Relaxed structures from a DFT study of interstitial B at the Lomer edge dislocation in Si (Fd-3m)

They can include metastable forms and reference structures, such as a clean host or a free molecule. Learned potentials proposed many of the starting structures, and made any amorphous part.

The defect in the dipole's cell (BSi560, charge -1), relaxed in r2SCAN:
561
Lattice="19.118 -19.3038 -1.9265 19.1181 19.3038 1.9234 0 0 15.3992" pbc="T T T"
Si 19.18 -17.245 0
Si 21.202 -15.865 -0.001
Si 17.365 -15.842 0
Si 15.888 -11.675 -0.001
Si 19.622 -11.736 0
Si 23.464 -11.732 -0.001
Si 12.111 -11.565 0.002
Si 25.447 -10.371 -0.001
Si 14.037 -10.297 0
Si 17.78 -10.311 -0.001
Si 21.547 -10.342 -0.001
Si 8.275 -6.469 -0.002
Si 12.116 -6.471 -0.002
Si 15.831 -6.304 -0.001
Si 19.544 -6.177 0.001
Si 23.4 -6.168 -0.003
Si 31.295 -6.067 -0.016
Si 27.358 -6.048 -0.005
Si 10.196 -5.235 -0.001
Si 6.493 -5.018 -0.002
Si 13.9 -5.021 -0.002
Si 17.585 -4.807 0
Si 21.411 -4.785 0.003
Si 25.293 -4.749 -0.007
Si 33.339 -4.742 -0.003
Si 29.346 -4.622 -0.026
Si 9.006 -1.241 -0.002
Si 11.389 -1.241 -0.001
Si 5.409 -0.761 0
Si 14.983 -0.76 -0.001
Si 1.534 -0.704 0.001
Si 18.85 -0.696 -0.003
Si 35.893 -0.662 -0.001
Si 22.742 -0.607 0.009
Si 31.949 -0.541 -0.001
Si 26.587 -0.495 0.052
Si 24.405 0.981 0.2
Si 27.169 -2.017 1.817
B 23.97 2.296 1.782
Si 22.24 3.442 1.848
Si 18.839 -18.591 1.925
Si 17.563 -14.485 1.924
Si 21.384 -14.494 1.924
Si 19.519 -13.106 1.924
Si 23.388 -13.135 1.924
Si 15.811 -12.991 1.923
Si 10.189 -9.014 1.922
Si 14.047 -9.009 1.924
Si 17.788 -8.973 1.924
Si 21.554 -8.95 1.925
Si 25.453 -8.937 1.924
Si 29.319 -8.938 1.922
Si 8.261 -7.744 1.923
Si 12.122 -7.747 1.923
Si 15.893 -7.619 1.925
Si 23.477 -7.566 1.925
Si 19.636 -7.548 1.925
Si 27.386 -7.494 1.922
Si 10.199 -3.989 1.923
Si 6.586 -3.717 1.924
Si 13.813 -3.717 1.923
Si 17.408 -3.446 1.925
Si 21.252 -3.404 1.929
Si 25.194 -3.351 1.915
Si 33.469 -3.346 1.923
Si 29.372 -3.186 1.884
Si 8.51 -2.474 1.923
Si 11.889 -2.475 1.923
Si 4.987 -2.095 1.925
Si 15.412 -2.093 1.923
Si 19.218 -2.033 1.925
Si 23.096 -1.976 1.91
Si 35.568 -2.019 1.923
Si 31.574 -1.906 1.917
Si 7.937 1.897 1.925
Si 12.458 1.898 1.924
Si 3.928 2.024 1.925
Si 16.472 2.035 1.921
Si 20.356 2.114 1.901
Si 34.489 2.101 1.926
Si 27.516 2.421 1.938
Si 30.951 2.479 1.926
Si 10.196 3.109 1.925
Si 6.038 3.343 1.925
Si 14.355 3.346 1.923
Si 18.315 3.458 1.92
Si 25.506 3.567 1.905
Si 32.883 3.72 1.924
Si 29.216 3.95 1.938
Si 8.255 7.48 1.925
Si 12.131 7.479 1.924
Si 16.036 7.573 1.922
Si 19.864 7.587 1.914
Si 23.608 7.622 1.92
Si 27.369 7.743 1.919
Si 10.196 8.919 1.924
Si 14.059 8.93 1.923
Si 17.946 8.973 1.92
Si 21.723 8.99 1.92
Si 25.449 9.012 1.92
Si 29.301 9.009 1.921
Si 23.682 13 1.922
Si 16.112 13.141 1.924
Si 19.977 13.115 1.923
Si 18.113 14.502 1.924
Si 21.929 14.493 1.923
Si 23.956 1.421 3.586
Si 19.181 -17.246 3.849
Si 21.203 -15.865 3.848
Si 17.367 -15.842 3.848
Si 15.886 -11.676 3.848
Si 19.621 -11.737 3.848
Si 23.465 -11.732 3.848
Si 12.109 -11.566 3.844
Si 25.448 -10.371 3.849
Si 14.035 -10.298 3.847
Si 17.778 -10.313 3.848
Si 21.548 -10.343 3.848
Si 8.277 -6.468 3.847
Si 12.12 -6.47 3.847
Si 15.837 -6.301 3.849
Si 19.554 -6.173 3.849
Si 23.417 -6.158 3.849
Si 27.374 -6.051 3.847
Si 31.295 -6.059 3.849
Si 10.199 -5.235 3.848
Si 6.494 -5.019 3.848
Si 13.905 -5.02 3.848
Si 17.594 -4.806 3.849
Si 21.425 -4.782 3.849
Si 25.325 -4.747 3.847
Si 33.344 -4.743 3.85
Si 9.007 -1.241 3.848
Si 11.389 -1.241 3.848
Si 27.065 -0.919 3.847
Si 5.409 -0.761 3.85
Si 14.983 -0.758 3.848
Si 18.852 -0.684 3.847
Si 35.894 -0.664 3.848
Si 22.647 -0.586 3.792
Si 7.545 0.546 3.849
Si 12.845 0.548 3.849
Si 16.782 0.685 3.848
Si 20.619 0.785 3.843
Si 34.076 0.759 3.849
Si 28.101 1.152 3.833
Si 10.192 4.571 3.85
Si 6.163 4.741 3.85
Si 14.218 4.743 3.848
Si 18.107 4.825 3.842
Si 21.907 4.825 3.784
Si 25.569 4.973 3.789
Si 32.998 5.025 3.846
Si 29.276 5.218 3.847
Si 8.228 6.033 3.85
Si 12.155 6.033 3.849
Si 16.106 6.175 3.847
Si 19.971 6.212 3.825
Si 23.668 6.307 3.845
Si 27.349 6.44 3.823
Si 31.202 6.456 3.847
Si 21.723 10.326 3.845
Si 25.455 10.297 3.845
Si 14.064 10.362 3.849
Si 17.952 10.358 3.847
Si 16.036 11.739 3.849
Si 19.879 11.748 3.847
Si 23.613 11.687 3.846
Si 12.142 11.805 3.847
Si 22.118 15.849 3.848
Si 18.292 15.872 3.849
Si 20.308 17.255 3.849
Si 29.347 -4.604 3.852
Si 1.534 -0.705 3.85
Si 31.941 -0.556 3.851
Si 3.599 0.67 3.85
Si 30.486 1.238 3.853
Si 25.071 -0.144 4.763
Si 21.328 -3.368 5.747
Si 23.214 -1.909 5.74
Si 25.638 3.71 5.741
Si 18.841 -18.59 5.774
Si 17.565 -14.484 5.773
Si 21.385 -14.494 5.773
Si 19.52 -13.105 5.773
Si 23.388 -13.135 5.774
Si 15.812 -12.99 5.774
Si 10.186 -9.02 5.764
Si 14.046 -9.011 5.771
Si 17.788 -8.973 5.772
Si 21.556 -8.949 5.772
Si 25.454 -8.936 5.775
Si 29.319 -8.937 5.776
Si 12.12 -7.752 5.768
Si 8.262 -7.744 5.771
Si 15.892 -7.62 5.771
Si 23.478 -7.565 5.772
Si 19.636 -7.549 5.77
Si 27.387 -7.493 5.777
Si 10.206 -3.988 5.772
Si 6.59 -3.717 5.773
Si 13.823 -3.715 5.772
Si 17.433 -3.439 5.77
Si 25.264 -3.377 5.788
Si 33.484 -3.35 5.779
Si 29.432 -3.226 5.841
Si 8.514 -2.476 5.773
Si 11.896 -2.473 5.773
Si 4.991 -2.096 5.774
Si 15.426 -2.093 5.771
Si 19.255 -2.028 5.764
Si 35.576 -2.021 5.775
Si 31.596 -1.913 5.787
Si 7.934 1.897 5.774
Si 12.444 1.897 5.774
Si 3.928 2.025 5.775
Si 16.434 2.033 5.774
Si 20.274 2.106 5.789
Si 34.491 2.1 5.772
Si 23.854 2.279 5.768
Si 27.537 2.397 5.75
Si 30.964 2.483 5.771
Si 10.189 3.11 5.775
Si 6.036 3.344 5.775
Si 14.333 3.348 5.776
Si 18.26 3.461 5.772
Si 21.968 3.646 5.829
Si 32.892 3.726 5.771
Si 29.225 3.946 5.757
Si 8.256 7.48 5.775
Si 12.131 7.479 5.775
Si 16.037 7.573 5.774
Si 19.872 7.575 5.762
Si 23.604 7.626 5.766
Si 27.356 7.724 5.752
Si 10.196 8.92 5.776
Si 14.059 8.931 5.775
Si 17.951 8.966 5.769
Si 21.719 8.992 5.77
Si 25.449 9.011 5.769
Si 29.29 8.996 5.762
Si 23.683 12.999 5.771
Si 16.115 13.139 5.775
Si 19.978 13.114 5.773
Si 18.115 14.502 5.774
Si 21.931 14.493 5.773
Si 27.278 -2.065 5.864
Si 24.527 0.792 7.572
Si 19.188 -17.246 7.699
Si 21.207 -15.865 7.698
Si 17.377 -15.84 7.699
Si 15.888 -11.675 7.698
Si 19.622 -11.736 7.697
Si 23.464 -11.732 7.699
Si 12.108 -11.57 7.69
Si 25.447 -10.37 7.701
Si 14.034 -10.301 7.693
Si 17.78 -10.311 7.698
Si 21.548 -10.341 7.697
Si 8.279 -6.469 7.696
Si 12.118 -6.476 7.695
Si 15.838 -6.303 7.695
Si 19.562 -6.165 7.685
Si 23.415 -6.167 7.7
Si 27.376 -6.061 7.715
Si 31.311 -6.082 7.727
Si 10.2 -5.236 7.697
Si 6.495 -5.019 7.698
Si 13.903 -5.024 7.695
Si 17.595 -4.806 7.692
Si 21.438 -4.772 7.676
Si 25.322 -4.762 7.712
Si 33.347 -4.746 7.706
Si 9.008 -1.24 7.697
Si 11.391 -1.242 7.698
Si 5.41 -0.762 7.699
Si 14.989 -0.761 7.696
Si 1.535 -0.704 7.7
Si 18.867 -0.693 7.69
Si 35.896 -0.663 7.699
Si 22.729 -0.628 7.687
Si 26.676 -0.574 7.673
Si 31.953 -0.545 7.704
Si 7.545 0.546 7.699
Si 12.848 0.547 7.697
Si 3.6 0.67 7.7
Si 16.793 0.678 7.695
Si 20.666 0.742 7.696
Si 34.084 0.767 7.7
Si 28.104 1.231 7.701
Si 30.485 1.241 7.692
Si 10.189 4.571 7.7
Si 6.163 4.741 7.7
Si 14.211 4.745 7.702
Si 18.094 4.827 7.703
Si 25.58 5.008 7.678
Si 33 5.025 7.697
Si 29.273 5.212 7.68
Si 8.227 6.034 7.701
Si 12.151 6.035 7.702
Si 16.098 6.177 7.703
Si 19.918 6.267 7.728
Si 23.665 6.326 7.699
Si 27.362 6.463 7.688
Si 31.199 6.453 7.686
Si 21.722 10.328 7.696
Si 25.456 10.297 7.693
Si 14.064 10.362 7.702
Si 17.954 10.356 7.698
Si 16.038 11.738 7.7
Si 19.879 11.749 7.698
Si 23.614 11.686 7.695
Si 12.142 11.805 7.707
Si 22.122 15.849 7.698
Si 18.298 15.871 7.7
Si 20.312 17.254 7.699
Si 29.369 -4.646 7.751
Si 21.847 4.917 7.763
Si 18.841 -18.59 9.624
Si 17.569 -14.483 9.623
Si 21.387 -14.494 9.623
Si 19.523 -13.104 9.622
Si 23.39 -13.135 9.623
Si 15.815 -12.99 9.623
Si 10.189 -9.021 9.623
Si 14.044 -9.015 9.621
Si 17.792 -8.967 9.62
Si 21.553 -8.949 9.623
Si 25.451 -8.938 9.629
Si 29.318 -8.94 9.633
Si 12.121 -7.751 9.622
Si 8.266 -7.741 9.623
Si 15.891 -7.622 9.619
Si 23.474 -7.566 9.626
Si 19.64 -7.538 9.616
Si 27.385 -7.498 9.638
Si 10.198 -3.99 9.622
Si 6.587 -3.717 9.622
Si 13.811 -3.72 9.62
Si 17.403 -3.451 9.619
Si 21.238 -3.416 9.611
Si 25.175 -3.344 9.623
Si 33.461 -3.34 9.627
Si 29.32 -3.125 9.634
Si 8.51 -2.474 9.622
Si 11.888 -2.476 9.623
Si 4.987 -2.095 9.624
Si 15.41 -2.096 9.62
Si 19.212 -2.04 9.615
Si 23.077 -1.995 9.606
Si 35.565 -2.017 9.624
Si 27.061 -1.891 9.63
Si 31.563 -1.897 9.629
Si 7.936 1.896 9.624
Si 12.452 1.896 9.623
Si 3.932 2.024 9.625
Si 16.454 2.028 9.622
Si 20.307 2.074 9.624
Si 24.078 2.094 9.58
Si 34.507 2.102 9.624
Si 27.596 2.469 9.62
Si 30.982 2.475 9.62
Si 10.193 3.109 9.624
Si 6.039 3.343 9.624
Si 14.345 3.345 9.624
Si 18.289 3.45 9.623
Si 22.106 3.491 9.627
Si 25.673 3.718 9.612
Si 32.905 3.721 9.621
Si 29.287 3.984 9.618
Si 8.255 7.481 9.627
Si 12.129 7.481 9.628
Si 16.032 7.576 9.629
Si 19.847 7.611 9.647
Si 23.61 7.638 9.622
Si 27.368 7.743 9.614
Si 10.194 8.921 9.63
Si 14.055 8.933 9.631
Si 17.933 8.989 9.638
Si 21.718 8.998 9.624
Si 25.454 9.021 9.623
Si 29.301 9.008 9.616
Si 23.685 12.999 9.621
Si 16.118 13.138 9.628
Si 19.98 13.115 9.624
Si 18.116 14.502 9.626
Si 21.932 14.492 9.623
Si 19.188 -17.246 11.549
Si 21.207 -15.865 11.548
Si 17.377 -15.84 11.549
Si 15.888 -11.675 11.548
Si 19.621 -11.737 11.548
Si 23.463 -11.734 11.549
Si 17.78 -10.309 11.546
Si 21.546 -10.343 11.547
Si 8.276 -6.468 11.548
Si 12.116 -6.472 11.546
Si 15.829 -6.307 11.546
Si 19.545 -6.174 11.547
Si 23.401 -6.159 11.55
Si 10.197 -5.235 11.548
Si 6.493 -5.017 11.548
Si 13.9 -5.021 11.546
Si 17.583 -4.81 11.545
Si 21.41 -4.778 11.549
Si 9.006 -1.241 11.547
Si 11.389 -1.242 11.548
Si 5.409 -0.762 11.549
Si 14.984 -0.762 11.546
Si 1.535 -0.705 11.55
Si 18.859 -0.7 11.544
Si 22.731 -0.653 11.54
Si 35.894 -0.662 11.549
Si 7.545 0.546 11.549
Si 12.847 0.546 11.548
Si 3.6 0.67 11.55
Si 16.791 0.673 11.546
Si 20.665 0.725 11.545
Si 34.084 0.768 11.549
Si 30.484 1.245 11.548
Si 10.193 4.57 11.55
Si 6.164 4.74 11.55
Si 14.219 4.741 11.549
Si 18.111 4.816 11.549
Si 21.912 4.84 11.547
Si 25.594 5.022 11.536
Si 33.004 5.023 11.547
Si 29.295 5.231 11.546
Si 16.11 6.169 11.55
Si 23.674 6.322 11.544
Si 27.377 6.47 11.542
Si 31.216 6.467 11.545
Si 21.725 10.331 11.549
Si 25.46 10.302 11.548
Si 23.616 11.689 11.548
Si 22.118 15.849 11.548
Si 18.29 15.874 11.55
Si 20.307 17.255 11.548
Si 12.11 -11.569 11.554
Si 25.446 -10.375 11.55
Si 14.035 -10.299 11.55
Si 27.352 -6.037 11.554
Si 31.274 -6.039 11.557
Si 25.293 -4.734 11.553
Si 33.331 -4.734 11.554
Si 29.311 -4.571 11.564
Si 26.643 -0.54 11.56
Si 31.947 -0.542 11.552
Si 24.519 0.797 11.558
Si 28.1 1.247 11.551
Si 8.229 6.032 11.55
Si 12.156 6.031 11.55
Si 19.964 6.218 11.55
Si 14.067 10.357 11.563
Si 17.945 10.371 11.559
Si 16.031 11.746 11.558
Si 12.147 11.794 11.573
Si 19.879 11.751 11.55
Si 18.84 -18.59 13.474
Si 17.565 -14.484 13.475
Si 21.385 -14.494 13.474
Si 19.52 -13.105 13.474
Si 23.389 -13.136 13.474
Si 15.813 -12.99 13.473
Si 10.19 -9.014 13.471
Si 14.046 -9.011 13.474
Si 17.786 -8.973 13.473
Si 21.55 -8.952 13.472
Si 25.448 -8.937 13.473
Si 29.315 -8.936 13.472
Si 8.261 -7.744 13.473
Si 12.122 -7.747 13.472
Si 15.891 -7.62 13.473
Si 23.469 -7.568 13.471
Si 19.633 -7.547 13.473
Si 27.378 -7.492 13.472
Si 10.197 -3.989 13.473
Si 6.585 -3.716 13.473
Si 13.81 -3.719 13.472
Si 17.398 -3.452 13.471
Si 21.237 -3.404 13.482
Si 25.161 -3.335 13.479
Si 33.455 -3.336 13.476
Si 29.299 -3.103 13.489
Si 8.508 -2.474 13.473
Si 11.886 -2.475 13.473
Si 4.986 -2.095 13.474
Si 15.407 -2.095 13.472
Si 19.205 -2.041 13.473
Si 23.078 -1.977 13.485
Si 35.562 -2.016 13.474
Si 27.02 -1.856 13.514
Si 31.557 -1.894 13.478
Si 7.937 1.896 13.474
Si 12.453 1.896 13.473
Si 3.931 2.024 13.475
Si 16.455 2.027 13.471
Si 20.317 2.067 13.473
Si 24.085 2.117 13.514
Si 34.507 2.103 13.473
Si 27.595 2.478 13.476
Si 30.982 2.476 13.476
Si 10.194 3.108 13.474
Si 6.039 3.343 13.474
Si 14.347 3.344 13.473
Si 18.296 3.444 13.472
Si 22.111 3.494 13.47
Si 25.681 3.739 13.473
Si 32.905 3.722 13.474
Si 29.289 3.987 13.476
Si 8.255 7.477 13.476
Si 12.133 7.475 13.477
Si 16.042 7.567 13.475
Si 19.869 7.584 13.471
Si 23.614 7.631 13.472
Si 27.365 7.73 13.479
Si 10.196 8.914 13.479
Si 14.066 8.919 13.478
Si 17.949 8.971 13.473
Si 21.724 8.992 13.471
Si 25.456 9.016 13.47
Si 29.297 9.001 13.474
Si 23.682 13.002 13.472
Si 16.105 13.148 13.479
Si 19.975 13.118 13.475
Si 18.11 14.504 13.475
Si 21.928 14.495 13.473
Si 7.545 0.546 15.399
Si 12.847 0.547 15.398
Si 3.599 0.67 15.4
Si 16.788 0.676 15.397
Si 20.655 0.725 15.403
Si 34.082 0.768 15.398
Si 28.096 1.241 15.402
Si 30.477 1.239 15.4
Si 10.193 4.569 15.4
Si 6.164 4.74 15.4
Si 14.221 4.741 15.398
Si 18.112 4.82 15.394
Si 21.904 4.847 15.392
Si 25.585 4.985 15.434
Si 33.001 5.024 15.399
Si 29.281 5.214 15.415
Si 8.229 6.03 15.401
Si 12.157 6.029 15.4
Si 16.112 6.169 15.398
Si 19.964 6.222 15.39
Si 23.678 6.313 15.39
Si 27.361 6.449 15.408
Si 31.204 6.455 15.405
Si 21.724 10.328 15.396
Si 25.456 10.298 15.396
Si 14.065 10.358 15.395
Si 17.951 10.36 15.397
Si 16.034 11.74 15.398
Si 19.879 11.748 15.397
Si 23.614 11.688 15.396
Si 12.143 11.799 15.393
Si 18.287 15.875 15.4
Si 22.116 15.85 15.398
Si 20.305 17.256 15.399
